Relaxed surfaces of Hf3Ni4As4 (Immm)

Miller indices refer to the conventional cell with roughly a = 13.1 Å, b = 6.5 Å, c = 3.9 Å. A slab's termination, or an adsorbate's site, needn't be the most stable one. Unless it was free, the lattice is the bulk crystal's, which may come from another functional.

A (110) slab (8 As, 6 Hf and 8 Ni atoms), relaxed in r2SCAN+rVV10:
22
Lattice="3.7287 0 0 1.8644 7.187 0 0 0 25.6502" pbc="T T F"
As 3.729 4.501 7.778
Hf 1.864 2.582 7.86
As 3.729 0.736 8.088
Ni 3.729 6.717 8.218
Hf 1.864 5.433 9.637
Ni 3.729 2.993 9.718
Ni 1.864 1.179 10.045
As 1.864 3.207 11.166
As 3.729 6.505 11.43
Hf 3.729 1.376 12.11
Ni 3.729 4.294 12.119
Ni 1.864 2.893 13.531
Hf 1.864 5.811 13.54
As 1.864 0.682 14.22
As 3.729 3.98 14.484
Ni 3.729 6.008 15.605
Ni 1.864 4.194 15.932
Hf 3.729 1.754 16.013
Ni 1.864 0.47 17.432
As 1.864 6.45 17.562
Hf 3.729 4.605 17.79
As 1.864 2.686 17.872
